Relaxed surfaces of K2MgCl4 (I4/mmm)

Miller indices refer to the conventional cell with roughly a = 4.9 Å, c = 15.6 Å. A slab's termination, or an adsorbate's site, needn't be the most stable one. Unless it was free, the lattice is the bulk crystal's, which may come from another functional.

A (001) slab (8 Cl, 4 K and 2 Mg atoms), relaxed in r2SCAN+rVV10:
14
Lattice="4.8964 0 0 0 4.8964 0 0 0 28.3033" pbc="T T F"
Cl 0 0 7.772
K 2.448 2.448 8.122
Mg 0 0 10.244
Cl 2.448 0 10.278
Cl 0 2.448 10.278
K 2.448 2.448 12.486
Cl 0 0 12.761
Cl 2.448 2.448 15.543
K 0 0 15.817
Cl 2.448 0 18.025
Cl 0 2.448 18.025
Mg 2.448 2.448 18.06
K 0 0 20.181
Cl 2.448 2.448 20.531

A (112) slab (16 Cl, 8 K and 4 Mg atoms), relaxed in r2SCAN+rVV10 with the first 8 atoms held:
28
Lattice="6.9246 0 0 0 8.4863 0 0 0 28.2042" pbc="T T F"
Mg 3.462 7.074 12.522
K 0 0.591 13.417
Cl 3.462 0.868 13.541
Cl 1.731 6.367 14.102
Cl 5.193 6.367 14.102
Cl 0 3.381 14.664
K 3.462 3.657 14.787
Mg 0 5.661 15.683
Cl 6.579 7.17 7.816
Cl 2.446 1.061 7.982
K 3.597 6.714 8.459
Mg 0.508 0.382 9.126
Cl 6.784 2.322 10.335
K 3.633 1.934 10.602
Cl 1.663 7.704 10.926
Cl 5.171 7.754 10.939
Cl 3.427 4.767 11.542
K 6.877 5.105 11.661
K 3.415 7.63 16.544
Cl 6.889 7.968 16.662
Cl 1.708 4.981 17.265
Cl 5.125 5.031 17.278
K 0.171 2.315 17.603
Cl 3.322 1.926 17.87
Mg 3.97 3.867 19.078
K 0.134 6.021 19.745
Cl 5.908 3.188 20.222
Cl 3.116 5.565 20.388

A (100) slab (20 Cl, 10 K and 5 Mg atoms), relaxed in r2SCAN+rVV10:
35
Lattice="4.8964 0 0 0 15.4959 0 0 0 25.3529" pbc="T T F"
Cl 0 7.748 7.496
Cl 0 0 7.687
Mg 2.448 7.748 7.844
Cl 2.448 5.293 7.896
Cl 2.448 10.203 7.896
K 2.448 2.268 8.122
K 2.448 13.228 8.122
Mg 0 0 10.146
K 0 5.606 10.132
K 0 9.89 10.132
Cl 0 2.506 10.23
Cl 2.448 7.748 10.25
Cl 0 12.99 10.23
Cl 2.448 0 10.282
Cl 0 0 12.676
K 2.448 2.207 12.676
Cl 2.448 5.242 12.676
Cl 0 7.748 12.676
Mg 2.448 7.748 12.676
Cl 2.448 10.254 12.676
K 2.448 13.289 12.676
Cl 2.448 0 15.071
Cl 0 2.506 15.123
Cl 2.448 7.748 15.103
Cl 0 12.99 15.123
Mg 0 0 15.207
K 0 5.606 15.221
K 0 9.89 15.221
K 2.448 2.268 17.231
K 2.448 13.228 17.231
Cl 2.448 5.293 17.457
Mg 2.448 7.748 17.509
Cl 2.448 10.203 17.457
Cl 0 0 17.666
Cl 0 7.748 17.857

A (110) slab (16 Cl, 8 K and 4 Mg atoms), relaxed in r2SCAN+rVV10 with the first 12 atoms held:
28
Lattice="6.9246 0 0 -3.4623 7.7479 0 0 0 29.4092" pbc="T T F"
Mg 3.462 0 12.973
K 0 2.195 12.973
Cl 3.462 2.498 12.973
Cl 0 5.25 12.973
K 3.462 5.553 12.973
Cl 1.731 0 14.705
Cl 5.193 0 14.705
Mg 0 0 16.436
K 3.462 2.195 16.436
Cl 0 2.498 16.436
Cl 3.462 5.25 16.436
K 0 5.553 16.436
Cl 2.012 0 7.944
Mg 0.201 0 9.457
Cl -0.203 2.402 9.459
Cl 3.259 5.346 9.459
K 3.337 2.252 9.624
K -0.125 5.496 9.624
Cl 5.061 0 11.081
Cl 1.603 0 11.404
Cl 5.065 0 18.005
Cl 1.599 0 18.328
K -0.125 2.252 19.785
K 3.337 5.496 19.785
Mg 3.663 0 19.952
Cl 3.259 2.402 19.95
Cl -0.203 5.346 19.95
Cl 5.474 0 21.465

A (310) slab (28 Cl, 14 K and 7 Mg atoms), relaxed in r2SCAN+rVV10 with the first 19 atoms held:
49
Lattice="10.953 0 0 0.0085 10.953 0 0 0 26.3987" pbc="T T F"
K 2.647 0.456 11.651
Cl 4.808 2.616 11.651
Mg 6.575 4.381 11.651
Cl 8.342 6.147 11.651
K 10.503 8.306 11.651
Cl 8.217 2.738 12.425
Cl 2.745 8.215 12.425
Mg 9.859 1.095 13.199
Cl 0.672 2.861 13.199
K 2.834 5.02 13.199
K 5.939 8.123 13.199
Cl 8.1 10.283 13.199
Cl 6.028 4.929 13.974
Cl 0.556 10.405 13.974
K 6.117 1.735 14.748
K 9.222 4.837 14.748
Cl 0.431 6.997 14.748
Mg 2.197 8.762 14.748
Cl 3.964 10.528 14.748
Cl 9.42 1.534 7.677
Mg 10.928 0.025 8.627
Cl 1.787 1.71 8.787
Cl 9.25 9.167 8.787
K 3.887 3.763 8.961
K 7.196 7.069 8.961
Cl 1.72 9.24 9.008
Cl 7.056 3.9 9.264
K 7.368 0.639 9.94
K 10.317 3.586 9.94
Cl 1.672 5.856 9.969
Cl 5.104 9.286 9.969
Mg 3.202 7.757 10.137
Cl 4.897 6.06 10.813
Cl 10.463 0.491 10.964
Cl 3.859 7.099 15.372
Cl 9.36 1.594 15.54
K 1.637 1.472 16.143
Cl 3.697 3.709 16.136
Cl 7.25 7.259 16.136
K 9.488 9.317 16.143
Mg 5.47 5.487 16.467
Cl 1.67 9.29 17.125
Cl 7.164 3.791 17.17
K 1.856 5.907 17.548
K 5.053 9.101 17.548
Mg 8.761 2.194 17.781
Cl 7.735 0.168 18.258
Cl 10.788 3.219 18.258
Cl 4.716 6.242 18.596

A (211) slab (20 Cl, 10 K and 5 Mg atoms), relaxed in r2SCAN+rVV10 with the first 14 atoms held:
35
Lattice="8.4863 0 0 4.2487 10.0954 0 0 0 26.0939" pbc="T T F"
Cl 7.78 0.891 11.032
Mg 5.661 5.939 11.032
Cl 7.942 6.896 11.382
K 10.731 8.067 11.809
Cl 6.367 3.86 12.116
K 6.253 9.749 12.424
Cl 4.793 0.825 12.851
Mg 7.074 1.782 13.201
Cl 4.955 6.83 13.201
Cl 9.354 2.739 13.55
K 3.657 3.91 13.978
Cl 12.029 9.799 14.285
K 7.665 5.592 14.592
Cl 10.455 6.763 15.019
Cl 7.902 1.884 7.577
K 7.626 7.926 8.461
Cl 10.37 9.138 8.707
Mg 8.371 0.022 8.873
Cl 6.421 5.046 8.9
Cl 2.3 0.712 9.255
K 5.187 2.15 9.285
K 9.092 3.67 9.915
Cl 4.853 7.989 9.917
Cl 3.312 4.903 10.989
Mg 4.279 7.796 15.437
Cl 6.258 2.488 15.542
Cl 6.532 8.79 15.687
K 9.383 9.64 15.763
K 0.712 1.289 16.594
Cl 5.097 5.717 16.589
Mg 5.838 3.691 17.518
Cl 11.857 8.697 17.56
K 10.756 5.739 17.98
Cl 8.044 3.968 18.21
Cl 3.809 2.878 18.271

A (111) slab (28 Cl, 14 K and 7 Mg atoms), relaxed in r2SCAN+rVV10:
49
Lattice="6.9246 0 0 -3.4623 15.878 0 0 0 28.1187" pbc="T T F"
Cl 0 12.826 7.934
K 0 9.724 8.252
Cl 3.462 1.206 8.464
Cl 1.768 7.368 8.983
Cl 5.156 7.368 8.983
Mg 0 14.841 9.005
K 0 1.419 9.64
K 3.462 4.964 10.148
Cl 0 4.346 10.269
Mg 0 6.861 10.514
Cl -1.733 14.779 10.621
Cl 1.733 14.779 10.621
K 3.462 8.869 11.25
Cl 0 9.35 11.349
Cl 3.462 11.9 11.93
K 0 12.221 12.058
Mg 3.462 14.31 12.316
Cl 1.717 6.508 12.39
Cl 5.207 6.508 12.39
Cl 0 0.888 12.865
K 3.462 0.615 13.002
Cl 3.462 3.616 13.35
K 0 3.975 13.535
Mg 3.462 6.052 14.059
Cl -1.731 13.991 14.059
Cl 1.731 13.991 14.059
K 0 8.128 14.584
Cl 3.462 8.487 14.768
K 3.462 11.488 15.117
Cl 0 11.215 15.253
Cl 1.717 5.595 15.729
Cl 5.207 5.595 15.729
Mg 0 13.671 15.802
K 3.462 15.76 16.061
Cl 3.462 0.203 16.189
Cl 0 2.753 16.769
K 3.462 3.234 16.868
Cl -1.729 13.202 17.498
Cl 1.729 13.202 17.498
Mg 0 5.242 17.604
Cl 0 7.757 17.85
K 3.462 7.139 17.971
K 0 10.684 18.478
Cl 1.768 4.735 19.136
Cl 5.156 4.735 19.136
Mg 3.462 13.14 19.114
Cl 3.462 10.897 19.655
K 0 2.379 19.866
Cl 3.462 15.155 20.185
